Relaxed structures from a DFT study of B substituting for Si at the coincidence interface of Si-terminated CoSi2(111) with N-terminated WC-type TaN(0001)

They can include metastable forms and reference structures, such as a clean host or a free molecule. Learned potentials proposed many of the starting structures, and made any amorphous part.

A slab (BCo35N48Si69Ta36), relaxed in r2SCAN with the first 45 atoms held:
189
Lattice="9.3964 3.255 0 -7.5171 6.51 0 0 0 36.38" pbc="T T F"
Ta 7.834 2.741 13.385
Ta 1.243 6.477 13.397
Ta -1.62 7.061 13.447
Ta -4.402 7.584 13.423
Ta 0.34 1.654 13.502
Ta 5.021 3.206 13.506
Ta 2.19 3.766 13.502
Ta -0.641 4.386 13.514
Ta -3.502 4.877 13.504
Ta 6.88 5.431 13.491
Ta 4.037 5.917 13.502
Ta 3.084 8.672 13.487
N -1.221 1.073 14.719
N 1.466 8.096 14.665
N -2.223 3.815 14.759
N 5.325 4.849 14.752
N -0.349 6.086 14.77
N -5.903 7.038 14.83
N 4.295 7.526 14.759
N -1.121 8.677 14.821
N 3.455 2.626 14.873
N 0.604 3.313 14.901
N 2.375 5.402 14.858
N -3.159 6.54 14.853
Si 0.085 7.573 15.648
Si -4.241 7.507 15.932
Si 1.646 4.193 16.083
Si -0.588 0.895 16.301
Si -2.207 4.074 16.448
Si 5.314 4.475 16.415
Si 3.679 7.435 16.369
Co -2.213 6.383 16.715
Co -6.064 6.495 16.767
Co 6.92 2.899 16.895
Co 3.489 3.047 16.857
Co 1.75 6.306 16.904
Co -0.223 3.015 17.001
Co 5.385 6.49 17.513
Si -0.274 5.268 17.642
Si -4.089 5.486 17.621
Si 1.522 8.485 17.634
Si -2.158 1.924 17.802
Si 5.203 1.877 17.822
Si 1.625 2.029 17.787
Si 3.479 5.184 17.825
N 1.542 0.548 6.513
N 6.242 2.172 6.504
N 3.427 2.716 6.516
N 0.609 3.262 6.521
N -2.211 3.803 6.525
N 8.124 4.349 6.513
N 5.307 4.887 6.523
N 2.492 5.427 6.514
N -0.333 5.969 6.508
N -3.156 6.51 6.512
N 4.364 7.598 6.52
N 1.545 8.142 6.5
Ta 3.112 1.078 7.578
Ta 0.295 1.626 7.587
Ta 7.812 2.709 7.565
Ta 4.995 3.249 7.584
Ta 2.178 3.792 7.588
Ta -0.644 4.336 7.591
Ta -3.465 4.875 7.593
Ta 6.874 5.423 7.594
Ta 4.058 5.961 7.593
Ta 1.237 6.503 7.567
Ta -1.587 7.045 7.571
Ta 3.113 8.674 7.578
N 1.546 0.539 9.144
N 6.243 2.166 9.133
N 3.429 2.708 9.148
N 8.127 4.347 9.145
N 2.493 5.413 9.145
N -0.334 5.957 9.137
N -3.154 6.499 9.143
N 1.551 8.132 9.128
N 0.609 3.253 9.155
N -2.212 3.794 9.158
N 5.308 4.878 9.156
N 4.368 7.585 9.152
Ta 7.815 2.714 10.537
Ta 1.236 6.502 10.54
Ta -1.587 7.046 10.549
Ta 3.113 1.078 10.553
Ta 0.297 1.63 10.57
Ta 4.996 3.251 10.568
Ta 2.177 3.79 10.571
Ta -0.647 4.336 10.576
Ta -3.468 4.873 10.576
Ta 6.873 5.427 10.578
Ta 4.056 5.958 10.578
Ta 3.114 8.674 10.558
N 1.54 0.534 12.001
N -1.255 1.105 11.991
N 6.249 2.165 11.977
N 3.439 2.707 12.006
N 0.612 3.267 12.024
N -2.214 3.808 12.03
N 5.311 4.867 12.024
N 2.49 5.401 11.996
N -0.342 5.971 11.979
N -3.158 6.495 11.992
N 4.35 7.582 12.02
N 1.55 8.13 11.952
Si -2.168 6.252 19.147
Si 7.146 2.965 19.208
Si -5.996 6.281 19.152
Si 1.556 6.265 19.191
Si -0.31 3.002 19.265
Si 3.429 3.014 19.25
Si 5.274 6.143 19.615
Co -4.077 5.127 19.87
Co 1.538 8.43 19.931
Co 1.572 1.891 20.022
Co 5.279 1.878 20.038
Co -0.333 5.182 19.954
Co 3.373 5.141 20.1
Co 7.203 5.12 20.063
Si -0.3 0.809 20.777
Si -2.176 4.079 20.8
Si 1.502 4.058 20.797
Si -4.099 7.282 20.772
Si -0.331 7.333 20.766
Si 3.39 7.361 20.801
Si 5.288 4.011 20.869
Si 1.546 1.888 22.318
Si 5.293 1.878 22.334
Si -4.07 5.133 22.261
Si -0.332 5.155 22.287
Si 1.542 8.414 22.274
Si 7.156 5.122 22.364
Si 3.406 5.169 22.38
Co -0.346 0.797 23.069
Co -2.198 4.043 23.107
Co 1.525 4.068 23.087
Co -4.089 7.284 23.056
Co -0.324 7.321 23.064
Co 3.435 7.368 23.11
Co 5.256 4.047 23.162
Si 7.157 2.959 23.823
Si -2.187 6.216 23.803
Si 5.297 6.241 23.834
Si 1.549 6.264 23.819
Si 3.382 2.942 23.869
Si -0.326 2.958 23.864
Si -5.98 6.263 23.864
Si -0.467 0.746 25.326
Si 1.549 4.191 25.335
Si -3.996 7.223 25.315
Si -2.114 3.959 25.425
Si -0.341 7.309 25.383
Si 3.438 7.454 25.423
Si 5.152 3.995 25.452
Co 7.078 2.967 26.129
Co -2.175 6.136 26.112
Co 5.293 6.221 26.147
Co 1.588 6.311 26.126
Co 3.026 2.722 26.231
Co 0.041 2.759 26.228
Co -5.994 6.681 26.231
Si 5.213 1.842 26.913
Si -2.166 1.887 26.915
Si -0.273 5.087 26.912
Si 3.386 5.08 26.92
Si -4.136 5.187 26.907
Si 1.549 8.484 26.917
B 1.53 1.885 27.504
Si 7.155 2.963 28.44
Si -2.213 6.208 28.429
Si 1.539 6.241 28.437
Si -0.256 2.92 28.493
Si 3.32 2.912 28.496
Si 5.29 6.223 28.465
Si -5.989 6.327 28.495
Co 5.265 1.869 29.182
Co -0.325 5.122 29.182
Co 3.406 5.117 29.181
Co 7.189 5.142 29.178
Co -4.119 5.154 29.169
Co 1.537 8.419 29.187
Co 1.528 1.882 29.511
Si 5.297 4.044 29.827
Si -2.226 4.064 29.822
Si -0.348 7.308 29.832
Si 3.404 7.306 29.825
Si -0.398 0.78 29.986
Si 1.541 4.104 29.984
Si -4.069 7.277 29.982
